Relaxed structures: amorphous SiO2/HfO2 with an oxide layer of 75% La and 25% Ta

Each slab has the added oxide between SiO2 below and HfO2 above. Learned potentials melted, quenched and relaxed it. DFT then relaxed only its middle, for up to 12 steps.

A slab (Hf24La6O110Si24Ta2), relaxed in r2SCAN:
166
Lattice="10.5 0 0 0 10.5 0 0 0 29" pbc="T T F"
O 7.251 0.693 5.08
O 0.292 7.362 5.111
O 4.544 0.043 5.164
O 1.915 9.595 5.236
O 9.718 9.804 5.196
O 3.735 7.748 5.305
O 0.119 4.393 5.529
O 5.562 2.706 5.554
Si 5.759 1.071 5.717
Si 0.486 8.895 5.68
Si 3.477 9.357 5.686
Si 8.717 0.44 5.812
O 9.642 1.796 5.81
O 4.323 5.068 5.81
Si 0.344 5.976 6.007
Si 3.5 6.407 6.267
Si 5.507 4.121 6.426
Si 10.071 3.192 6.523
O 1.92 6.02 6.485
O 6.832 5.11 6.557
O 9.479 6.137 6.937
O 5.866 0.78 7.313
O 8.721 3.647 7.287
O 0.529 8.757 7.314
O 3.595 9.379 7.314
O 8.28 10.356 7.283
Si 8.234 5.179 7.424
O 0.654 3.058 7.739
O 4.152 6.838 7.694
O 6.113 8.684 7.7
O 5.189 3.599 7.934
Si 6.819 10.139 7.967
Si 4.563 8.34 8.118
O 0.574 0.648 8.31
Si 0.458 9.596 8.687
O 7.822 5.611 8.899
Si 0.707 2.097 8.98
Si 5.185 3.383 9.51
O 1.74 8.971 9.512
O 6.903 10.388 9.564
O 4.334 8.574 9.702
O 4.606 1.89 9.752
O 2.068 2.2 9.774
O 9.91 2.456 9.83
O 9.811 9.45 9.859
O 6.687 3.412 10.112
Si 8.312 6.188 10.316
O 7.973 7.753 10.342
O 4.26 4.433 10.367
Si 3.004 9.089 10.476
Si 3.293 1.641 10.634
O 9.812 5.961 10.721
O 3.104 0.105 10.992
Si 7.035 0.261 11.139
Si 9.036 8.717 11.11
O 8.047 1.507 11.316
Si 9.415 2.33 11.326
O 1.677 4.63 11.314
O 7.202 5.576 11.434
Si 7.19 3.899 11.574
Si 3.173 4.259 11.609
O 2.941 8.191 11.844
O 5.7 0.539 11.941
O 8.802 3.745 11.861
O 7.941 9.638 11.926
O 3.354 2.602 11.978
O 0.137 1.815 12.24
O 9.868 8.158 12.389
La 0.498 6.002 12.653
O 6.217 3.555 12.787
O 3.647 5.182 12.854
La 5.577 6.116 13.202
Si 3.105 8.657 13.407
La 5.019 1.577 13.778
O 2.964 10.22 13.778
O 4.533 8.121 14.021
Ta 0.033 1.971 14.162
O 8.8 2.307 14.17
O 1.037 3.696 14.298
O 1.902 7.992 14.274
O 0.084 0.139 14.556
La 8.858 8.621 14.651
O 9.501 6.194 14.866
O 6.155 0.025 14.983
O 6.246 5.074 15.11
La 8.426 4.186 15.537
Hf 1.677 9.774 15.481
O 3.873 3.938 15.662
O 6.828 7.741 15.669
O 2.535 1.487 15.754
Hf 5.277 9.001 15.799
Hf 1.969 3.463 16.08
Si 5.377 4.202 16.148
O 0.17 8.63 16.125
O 0.079 2.393 16.202
O 6.241 2.815 16.245
O 3.371 9.604 16.547
O 1.39 4.959 17.327
La 10.388 6.776 17.297
O 5.447 5.101 17.513
O 5.311 0.096 17.646
Hf 3.304 1.002 17.603
O 8.36 5.434 17.593
O 1.309 0.013 17.713
O 8.492 2.817 17.665
O 5.114 7.953 17.663
O 8.435 8.094 17.714
O 8.509 0.351 17.807
Hf 6.822 6.916 17.915
Hf 6.735 1.631 18.053
Hf 10.19 1.571 18.052
O 1.933 2.574 18.129
O 4.619 2.498 18.308
Hf 1.413 4.24 19.247
Hf 8.52 4.214 19.229
Hf 5.004 9.265 19.22
Hf 8.516 9.404 19.225
Hf 5.088 4.181 19.3
O 0.023 8.331 19.255
O 2.991 8.307 19.307
Ta 1.525 9.419 19.36
O 6.817 3.02 19.507
O 10.232 2.996 19.452
O 6.757 8.246 19.534
O 3.235 0.293 19.619
O 6.747 0.273 19.721
O 3.263 5.036 19.688
O 10.288 5.492 19.655
O 6.749 5.569 19.683
O 10.297 0.288 19.767
O 1.517 4.345 21.376
O 5.016 4.343 21.374
O 8.513 4.346 21.377
O 1.518 9.596 21.373
O 5.015 9.592 21.375
O 8.513 9.595 21.372
O 1.517 1.622 21.569
O 5.015 1.619 21.57
O 8.515 1.621 21.568
O 1.515 6.87 21.567
O 5.015 6.867 21.569
O 8.515 6.87 21.569
Hf 3.265 0.505 21.86
Hf 6.765 0.505 21.86
Hf 10.265 0.507 21.856
Hf 3.264 5.754 21.858
Hf 6.764 5.754 21.86
Hf 10.264 5.756 21.86
Hf 1.517 3.09 22.96
Hf 5.016 3.089 22.958
Hf 8.515 3.09 22.96
Hf 1.516 8.341 22.956
Hf 5.016 8.338 22.958
Hf 8.515 8.341 22.956
O 3.266 4.381 23.331
O 6.763 4.381 23.332
O 10.265 4.384 23.333
O 3.265 9.631 23.332
O 6.766 9.631 23.331
O 10.264 9.633 23.326
O 3.265 1.94 23.387
O 6.766 1.94 23.386
O 10.265 1.942 23.384
O 3.264 7.19 23.383
O 6.765 7.19 23.385
O 10.265 7.193 23.384

A slab (Hf24La6O110Si24Ta2), relaxed in r2SCAN:
166
Lattice="10.5 0 0 0 10.5 0 0 0 29" pbc="T T F"
O 6.674 5.241 5.002
O 9.338 4.465 5.143
O 5.724 2.921 5.246
O 8.583 6.984 5.232
O 5.652 0.36 5.376
O 0.932 2.723 5.519
O 3.814 4.537 5.457
O 0.122 8.522 5.474
O 7.84 9.416 5.47
Si 8.158 5.497 5.632
O 5.369 8.294 5.622
O 1.144 0.239 5.717
Si 5.435 4.437 5.701
O 3.397 1.702 5.809
O 3.029 6.829 5.838
Si 9.041 8.372 5.888
Si 5.002 1.686 5.992
Si 6.322 9.556 6.036
Si 0.051 3.935 6.097
Si 1.845 1.586 6.219
O 1.177 5.092 6.319
Si 1.333 9.261 6.321
Si 2.759 5.348 6.42
O 2.973 9.179 6.363
Si 4.019 7.942 6.454
O 5.596 4.886 7.263
O 8.157 5.403 7.259
O 5.412 1.902 7.537
O 9.838 3.473 7.491
O 8.956 8.503 7.51
O 6.14 9.698 7.654
O 1.737 1.59 7.839
O 4.577 7.365 7.891
O 0.969 8.95 7.877
O 3.217 5.222 8.003
Si 8.679 4.283 8.31
Si 4.744 5.787 8.316
Si 9.995 9.21 8.522
O 9.903 0.354 8.572
O 7.448 3.324 8.768
Si 6.24 2.23 8.917
Si 0.759 1.234 9.108
Si 6.37 9.77 9.23
O 6.783 0.805 9.513
O 8.999 5.073 9.726
O 0.334 2.664 9.837
O 5.332 5.632 9.753
O 7.565 8.813 9.757
O 10.037 8.584 10.025
O 5.102 9.13 10.008
O 5.27 2.779 10.052
O 1.358 0.317 10.273
O 2.828 3.289 10.315
O 1.166 5.356 10.382
Si 1.322 3.785 10.615
Si 8.64 8.608 10.93
La 1.659 7.58 11.092
Si 4.135 2.928 11.203
Si 5.596 5.47 11.337
Si 8.621 5.488 11.257
O 8.636 7.107 11.504
Si 5.076 8.554 11.54
O 7.11 4.964 11.62
O 5.522 7.01 11.829
O 4.596 4.369 11.96
O 3.556 8.656 12.016
O 8.624 9.82 11.98
O 3.866 1.684 12.161
O 1.025 3.394 12.196
La 0.339 0.817 12.308
O 5.959 9.571 12.431
O 9.438 4.894 12.514
O 6.707 1.961 12.744
O 1.025 9.14 12.82
O 1.406 6.437 13.001
Ta 7.295 0.379 13.282
Ta 0.656 4.768 13.617
La 3.759 10.451 13.659
O 8.94 1.154 13.855
O 1.722 1.317 14.204
La 7.776 3.828 14.318
O 2.266 4.021 14.516
Hf 0.739 8.142 14.571
O 6.163 0.114 14.815
O 10.107 3.7 14.863
Si 2.546 2.482 15.03
O 0.185 6.177 15.049
O 4.067 1.881 15.129
O 9.958 9.403 15.223
O 6.88 5.455 15.588
O 2.29 8.775 15.61
La 10.075 1.046 16.031
O 7.456 2.321 16.071
Hf 5.844 1.382 16.455
O 1.831 2.477 16.498
La 0.774 4.973 16.939
Si 7.287 5.867 17.094
O 7.842 7.42 17.236
O 8.534 4.856 17.492
O 4.614 2.459 17.6
O 0.628 7.308 17.61
O 1.19 0.167 17.707
Hf 2.215 8.714 17.674
O 6.406 0.082 17.916
O 3.606 7.344 17.936
O 9.145 0.044 17.963
O 3.73 10.307 17.96
Hf 2.694 1.577 18.155
O 6.085 5.743 18.24
Hf 7.827 9.062 18.283
O 10.44 3.3 18.364
O 2.745 3.556 18.806
O 6.718 3.033 19.166
Hf 8.546 3.659 19.168
Hf 4.855 3.525 19.372
Hf 4.885 7.003 19.38
Hf 10.493 0.129 19.502
O 6.31 8.575 19.478
Hf 5.05 10.269 19.524
O 1.191 5.528 19.57
Hf 0.078 7.152 19.578
O 1.177 8.844 19.587
O 1.485 1.53 19.844
O 9.091 8.746 19.901
O 4.165 1.65 20.002
Hf 1.132 3.574 19.959
O 9.213 1.812 20.093
O 4.135 5.297 20.105
O 9.058 5.347 20.097
O 3.898 8.772 20.108
O 5.159 0.019 21.69
O 10.41 0.027 21.695
O 5.153 3.522 21.685
O 10.404 3.536 21.691
O 5.16 7.017 21.693
O 10.412 7.041 21.702
O 2.629 0.025 21.887
O 7.879 0.026 21.89
O 2.624 3.525 21.878
O 7.876 3.531 21.885
O 2.63 7.028 21.89
O 7.882 7.03 21.897
Hf 3.74 1.776 22.167
Hf 8.989 1.78 22.171
Hf 3.744 5.274 22.168
Hf 8.994 5.28 22.181
Hf 3.745 8.776 22.173
Hf 8.998 8.78 22.185
Hf 1.156 0.029 23.279
Hf 6.405 0.023 23.278
Hf 1.156 3.529 23.275
Hf 6.402 3.524 23.273
Hf 1.162 7.03 23.285
Hf 6.407 7.023 23.281
O 5.104 1.775 23.644
O 10.355 1.788 23.645
O 5.109 5.268 23.647
O 2.299 1.78 23.697
O 7.547 1.777 23.696
O 2.306 5.275 23.696
O 7.551 5.273 23.706
O 10.363 5.284 23.655
O 2.305 8.78 23.702
O 5.11 8.772 23.651
O 7.551 8.777 23.708
O 10.361 8.788 23.666

A slab (Hf24La6O110Si24Ta2), relaxed in r2SCAN:
166
Lattice="10.5 0 0 0 10.5 0 0 0 30" pbc="T T F"
O 9.456 5.36 5.457
O 6.75 5.894 5.479
O 4.896 7.964 5.453
O 4.37 0.25 5.754
O 1.628 4.806 5.84
O 0.571 7.324 5.754
O 4.18 5.397 5.911
O 2.514 9.02 5.855
Si 5.356 6.507 6.072
O 6.089 2.103 6.22
O 3.513 2.834 6.198
Si 0.357 5.767 6.193
Si 4.083 9.208 6.178
O 0.042 10.028 6.207
Si 8.049 5.33 6.284
Si 1.043 8.726 6.414
Si 3.06 4.377 6.512
Si 4.574 1.642 6.571
O 7.927 3.803 6.792
O 8.487 1.21 6.989
Si 7.349 2.369 7.201
Si 9.803 0.37 7.412
O 8.207 6.273 7.604
O 5.62 6.753 7.655
O 0.142 5.611 7.813
O 4.476 9.098 7.758
O 1.114 8.47 8.006
O 0.369 1.413 8.116
O 2.906 4.525 8.135
O 4.504 1.344 8.176
O 9.441 9.755 8.54
Si 4.758 7.742 8.592
O 6.78 2.412 8.737
Si 9.351 6.058 8.718
O 3.315 7.041 8.759
Si 0.017 8.71 9.164
Si 2.889 5.599 9.344
Si 5.501 1.659 9.377
O 9.573 7.451 9.473
Si 0.362 1.828 9.738
O 0.827 3.361 9.912
O 9.329 5.001 9.941
O 5.507 7.982 9.992
O 1.458 5.806 10.082
O 5.921 0.332 10.229
O 4.753 2.638 10.408
Si 0.32 4.731 10.55
O 3.943 5.199 10.51
O 0.869 8.961 10.503
O 1.482 1.008 10.568
O 9.433 1.699 10.554
O 3.302 8.124 11.357
Si 4.902 7.996 11.485
Si 6.183 0.173 11.827
Si 1.814 8.632 11.762
Si 5.394 2.81 11.874
O 6.899 3.239 12.008
Si 9.065 1.285 12.13
Si 4.163 5.35 12.109
O 7.742 0.322 12.15
Si 1.358 0.833 12.202
O 0.328 4.931 12.171
O 5.206 6.613 12.28
O 5.659 9.186 12.329
O 10.328 0.336 12.54
O 5.301 1.31 12.613
O 2.171 9.97 12.606
O 4.559 3.912 12.736
O 1.021 7.542 12.674
O 2.82 5.727 12.866
O 1.735 2.129 13.01
Si 1.252 5.982 13.027
O 9.042 2.412 13.286
La 7.026 3.275 14.383
O 0.959 5.616 14.556
La 0.445 2.998 14.682
O 5.865 5.629 14.788
O 8.373 9.467 14.99
La 6.54 8.051 15.097
O 8.679 4.644 15.258
O 7.191 1.379 15.829
O 2.127 1.901 15.99
O 9.957 1.243 16.153
La 1.326 10.3 16.418
Ta 8.365 0.096 16.456
Hf 1.495 6.053 16.455
Hf 5.252 5.502 16.602
O 2.259 7.932 16.686
O 3.27 5.135 16.778
O 10.126 6.948 16.794
O 4.898 7.653 16.765
O 0.245 4.446 16.912
Ta 8.908 5.476 16.874
O 7.229 6.483 16.859
O 5.896 3.648 17.087
O 7.083 9.247 17.226
O 9.905 9.514 17.612
La 3.448 2.607 17.792
O 8.408 4.261 18.276
Hf 3.413 7.564 18.399
O 1.62 0.944 18.48
O 5.346 1.157 18.529
La 10.422 2.666 18.517
O 8.306 1.313 18.558
O 1.512 6.401 18.594
Hf 6.63 7.879 18.608
O 5.203 6.239 18.659
Hf 6.669 2.737 18.817
Hf 10.47 7.954 18.832
O 8.619 6.962 18.883
O 2.025 3.683 19.238
O 1.972 8.83 19.227
O 4.746 8.811 19.247
O 4.825 3.489 19.536
O 7.111 9.358 19.962
Hf 1.505 0.025 20.235
Hf 5.243 0.07 20.163
Hf 8.595 0.167 20.253
O 10.197 4.199 20.29
Hf 1.481 5.229 20.276
Hf 8.599 5.404 20.257
O 10.149 9.352 20.255
O 7.057 4.077 20.353
Hf 5.247 5.192 20.367
O 3.369 6.272 20.602
O 3.379 0.811 20.675
O 10.377 1.332 20.682
O 6.837 1.354 20.738
O 6.804 6.608 20.724
O 10.42 6.68 20.709
O 1.609 0.133 22.379
O 5.119 0.133 22.38
O 8.61 0.131 22.383
O 1.609 5.383 22.379
O 5.116 5.384 22.381
O 8.61 5.38 22.383
O 1.608 2.657 22.572
O 5.111 2.658 22.573
O 8.608 2.656 22.579
O 1.611 7.908 22.571
O 5.113 7.908 22.575
O 8.611 7.907 22.577
Hf 3.361 1.544 22.863
Hf 6.86 1.541 22.868
Hf 10.358 1.541 22.866
Hf 3.361 6.794 22.863
Hf 6.862 6.791 22.867
Hf 10.36 6.792 22.864
Hf 1.61 4.128 23.961
Hf 5.111 4.128 23.963
Hf 8.609 4.127 23.966
Hf 1.612 9.378 23.961
Hf 5.114 9.378 23.963
Hf 8.612 9.377 23.966
O 3.362 0.17 24.331
O 6.861 0.168 24.342
O 10.361 0.17 24.338
O 3.359 5.42 24.333
O 6.86 5.418 24.34
O 10.359 5.42 24.337
O 3.358 2.98 24.387
O 6.857 2.977 24.393
O 10.361 2.979 24.39
O 3.361 8.23 24.388
O 6.862 8.227 24.392
O 10.364 8.229 24.389

A slab (Hf24La6O110Si24Ta2), relaxed in r2SCAN:
166
Lattice="10.5 0 0 0 10.5 0 0 0 30" pbc="T T F"
O 3.771 7.743 5.449
O 9.585 5.311 5.553
O 9.933 0.17 5.727
O 9.465 2.635 5.676
O 1.26 6.575 5.726
O 5.697 9.625 5.73
O 1.648 9.165 5.827
O 7.476 1.032 6.09
Si 2.315 7.725 6.146
O 9.752 8.157 6.106
O 6.062 6.858 6.221
Si 5.131 8.196 6.236
Si 10.224 6.617 6.291
Si 9.016 1.282 6.444
O 4.958 1.707 6.427
Si 0.182 9.459 6.443
Si 9.757 3.975 6.481
Si 6.038 0.501 6.553
O 5.662 4.224 6.795
O 0.708 3.971 7.198
Si 4.71 3.021 7.365
O 3.136 3.356 7.393
Si 5.891 5.716 7.395
O 8.655 4.036 7.67
O 2.402 7.455 7.756
O 4.741 8.423 7.807
O 9.818 6.382 7.862
O 0.458 9.829 8.019
O 6.136 0.165 8.113
O 9.345 1.273 8.064
Si 1.774 3.389 8.263
O 4.539 5.926 8.286
O 7.151 5.95 8.383
Si 8.667 5.42 8.503
Si 3.788 7.325 8.563
O 1.317 1.88 8.694
Si 0.189 0.711 8.853
O 5.104 2.772 8.909
O 1.932 4.51 9.424
Si 6.426 10.258 9.675
O 7.955 9.772 9.861
O 3.172 7.002 10.048
O 9.057 5.493 10.084
O 10.362 0.259 10.346
Si 5.499 2.499 10.425
O 9.814 8.108 10.383
O 6.297 1.125 10.518
Si 2.293 5.691 10.504
O 5.472 9.149 10.452
Si 9.286 9.592 10.755
Si 9.855 6.606 10.964
O 6.413 3.652 11.123
O 4.073 2.443 11.21
O 0.894 6.178 11.155
O 3.123 4.926 11.641
Si 5.523 8.783 12.084
Si 3.585 3.542 12.277
O 6.994 8.091 12.278
O 9.142 9.769 12.344
O 9.21 6.689 12.467
Si 6.507 4.009 12.716
O 4.502 7.768 12.813
O 5.338 10.218 12.837
O 6.927 5.535 12.941
O 4.899 3.934 13.194
Si 7.706 6.935 13.155
O 2.51 2.9 13.281
O 0.147 1.173 13.426
O 7.302 2.961 13.611
O 10.12 4.177 13.579
Si 9.674 10.414 13.727
O 2.347 6.77 13.958
Ta 0.723 2.893 14.133
Si 4.669 10.378 14.329
O 3.075 10.482 14.426
O 8.398 0.394 14.629
La 0.206 6.391 14.553
O 8.001 7.268 14.694
Ta 3.895 7.441 14.711
O 10.353 9.264 14.685
O 5.329 1.29 14.896
O 5.109 9.031 15.151
Hf 7.162 1.885 15.336
O 1.671 4.235 15.331
La 4.235 3.477 15.525
O 4.702 6.017 15.631
O 0.205 2.253 15.883
O 2.786 8.014 16.215
La 1.648 10.063 16.187
O 6.467 3.522 16.312
La 8.463 9.056 16.381
O 9.982 6.75 16.672
O 7.024 0.635 16.981
O 2.79 1.618 17.002
Hf 1.473 3.288 17.126
O 3.285 4.212 17.422
La 6.614 5.72 17.504
O 10.072 10.371 17.514
La 2.951 6.395 18.01
O 0.868 4.77 18.345
O 8.46 4.926 18.412
O 8.313 7.725 18.536
Hf 9.917 6.323 18.64
O 5.017 7.358 18.564
O 8.315 2.369 18.727
O 4.86 2.459 18.703
O 1.085 7.54 18.702
Hf 6.536 1.26 18.808
O 1.148 2.175 18.911
Hf 3.212 1.2 18.964
O 2.273 9.97 19.031
Hf 9.797 0.994 19.133
O 4.946 10.429 19.363
O 7.875 10.455 19.549
O 6.302 4.806 19.789
Hf 4.856 8.55 20.103
Hf 8.216 3.815 20.163
O 2.992 4.763 20.173
Hf 1.263 8.729 20.245
Hf 4.718 3.724 20.308
Hf 1.13 3.807 20.292
Hf 8.409 8.721 20.303
O 9.976 4.924 20.448
O 10.194 10.021 20.401
O 3.081 2.202 20.724
O 6.557 2.379 20.728
O 10.016 7.511 20.707
O 3.081 7.792 20.702
O 9.964 2.391 20.765
O 6.599 7.879 20.781
O 1.29 3.546 22.387
O 4.795 3.545 22.38
O 8.294 3.546 22.383
O 1.295 8.797 22.397
O 4.797 8.798 22.397
O 8.298 8.8 22.398
O 1.294 1.019 22.584
O 4.794 1.018 22.583
O 8.294 1.019 22.591
O 1.296 6.271 22.584
O 4.796 6.271 22.58
O 8.295 6.274 22.585
Hf 3.045 2.135 22.867
Hf 6.544 2.134 22.869
Hf 10.044 2.137 22.872
Hf 3.046 7.388 22.878
Hf 6.545 7.389 22.877
Hf 10.046 7.389 22.879
Hf 1.294 4.8 23.971
Hf 4.794 4.798 23.965
Hf 8.293 4.798 23.969
Hf 1.294 10.053 23.979
Hf 4.794 10.052 23.98
Hf 8.295 10.051 23.983
O 3.046 3.507 24.336
O 6.543 3.504 24.338
O 10.041 3.506 24.344
O 3.044 0.702 24.401
O 6.541 0.7 24.404
O 10.046 0.701 24.405
O 3.046 5.947 24.398
O 6.542 5.946 24.398
O 10.044 5.947 24.399
O 3.045 8.759 24.351
O 6.546 8.756 24.353
O 10.047 8.758 24.354

A slab (Hf24La6O110Si24Ta2), relaxed in r2SCAN:
166
Lattice="10.5 0 0 0 10.5 0 0 0 30" pbc="T T F"
O 0.125 0.099 5.401
O 0.422 7.996 5.458
O 2.744 9.601 5.608
O 8.546 9.056 5.704
O 8.246 1.367 5.825
Si 1.164 9.407 5.866
O 7.656 3.997 6.009
O 8.871 6.288 5.968
Si 9.131 0.048 6.107
Si 9.46 7.758 6.188
O 6.388 6.367 6.545
O 4.395 0.877 6.557
O 4.925 8.612 6.622
Si 7.702 5.45 6.744
Si 7.792 2.586 6.815
Si 3.871 9.848 6.792
O 3.899 6.18 7.265
Si 5.206 7.167 7.305
O 3.931 3.467 7.369
O 6.352 2.299 7.468
O 1.158 9.436 7.478
Si 4.771 2.083 7.601
O 9.299 10.493 7.737
O 9.624 7.905 7.824
O 8.867 2.793 8.026
Si 3.706 4.853 8.201
O 7.91 5.144 8.349
Si 10.282 9.322 8.284
O 3.472 9.816 8.38
O 2.251 5.004 8.899
O 5.641 7.363 8.87
O 4.45 1.598 9.114
Si 8.786 3.986 9.137
O 4.96 4.894 9.242
O 10.216 4.572 9.54
Si 3.744 0.211 9.702
O 0.123 9.495 9.809
Si 1.154 5.095 10.079
Si 5.604 6.169 10.067
O 2.361 0.672 10.424
O 7.899 3.432 10.41
O 1.025 6.58 10.745
O 7.08 5.844 10.77
O 4.808 10.206 10.752
O 8.323 10.331 10.883
La 6.518 1.12 11.069
Si 9.807 9.911 11.124
O 1.635 4.025 11.169
O 4.684 6.251 11.407
Si 7.222 4.42 11.59
O 0.16 0.601 11.903
Si 1.806 0.715 11.936
O 5.691 3.986 11.931
O 10.057 8.579 12.037
Si 0.408 7.171 12.142
O 9.78 6.121 12.598
O 2.281 2.083 12.719
Si 1.974 3.682 12.694
Si 4.753 5.276 12.807
O 8.187 4.172 12.872
O 2.288 10.081 12.937
O 3.328 4.442 13.171
O 6.634 0.976 13.255
O 1.364 7.433 13.387
O 0.722 4.066 13.637
O 5.258 9.208 13.645
O 4.171 6.669 13.681
O 5.795 4.987 14.126
Ta 9.5 4.981 14.068
La 0.317 9.505 14.321
La 3.91 0.301 14.544
Si 7.392 0.318 14.509
Si 4.761 7.966 14.464
O 8.244 9.431 14.549
O 8.088 6.126 14.822
O 8.631 1.383 14.895
Si 6.566 5.81 15.267
La 2.406 6.24 15.272
O 0.029 6.082 15.396
O 3.484 8.401 15.384
O 5.951 7.337 15.451
O 6.245 0.283 15.7
O 1.734 0.396 15.667
O 9.267 3.795 15.838
Si 8.837 2.253 16.234
O 4.291 2.105 16.324
O 1.58 4.001 16.274
O 10.276 9.252 16.589
La 8.108 8.379 16.696
O 4.011 4.894 16.835
O 6.659 5.219 16.754
Ta 3.051 3.262 17.119
O 9.98 1.671 17.224
O 7.54 2.175 17.189
Hf 10.462 5.153 17.237
Hf 0.874 0.265 17.402
Hf 5.766 1.05 17.516
O 1.458 6.308 17.863
O 4.08 10.404 17.938
O 9.118 6.388 18.086
O 6.865 9.919 18.062
O 1.931 2.019 18.183
Hf 5.452 5.125 18.336
O 6.132 3.275 18.845
O 0.117 3.999 18.942
O 3.559 3.589 19.018
O 3.934 6.513 19.061
O 6.646 6.642 19.239
O 1.614 9.944 19.196
O 9.149 10.022 19.21
La 8.594 2.838 19.469
O 5.46 1.002 19.779
Hf 1.91 6.662 19.764
Hf 3.703 10.157 19.82
Hf 1.525 2.919 19.984
Hf 8.701 6.634 20.029
Hf 7.114 10.042 20.026
O 0.146 7.672 20.203
O 5.369 8.967 20.267
O 0.228 1.49 20.429
Hf 4.852 2.935 20.418
Hf 0.029 9.883 20.473
O 5.266 4.889 20.623
Hf 5.079 6.998 20.558
O 3.044 1.531 20.721
O 2.075 4.888 20.736
O 8.252 4.87 20.726
O 2.941 8.219 20.726
O 7.809 1.251 20.837
O 7.936 8.338 20.829
O 4.086 3.105 22.392
O 9.337 3.102 22.4
O 4.085 6.598 22.39
O 9.339 6.596 22.399
O 4.086 10.098 22.387
O 9.338 10.099 22.399
O 1.557 3.102 22.58
O 6.812 3.1 22.59
O 1.556 6.595 22.586
O 6.81 6.6 22.592
O 1.559 10.098 22.585
O 6.811 10.099 22.589
Hf 7.928 1.349 22.88
Hf 2.675 1.351 22.867
Hf 2.677 4.849 22.872
Hf 7.928 4.851 22.883
Hf 2.674 8.347 22.869
Hf 7.926 8.35 22.881
Hf 0.094 3.098 23.981
Hf 5.34 3.099 23.977
Hf 0.091 6.596 23.984
Hf 5.336 6.599 23.978
Hf 0.093 10.097 23.98
Hf 5.336 10.098 23.974
O 4.043 1.35 24.341
O 4.043 8.35 24.342
O 6.485 1.349 24.401
O 9.298 1.349 24.354
O 1.241 1.351 24.397
O 1.24 4.844 24.404
O 6.484 4.848 24.405
O 4.042 4.858 24.351
O 9.296 4.855 24.36
O 1.241 8.346 24.402
O 6.485 8.35 24.405
O 9.299 8.351 24.353
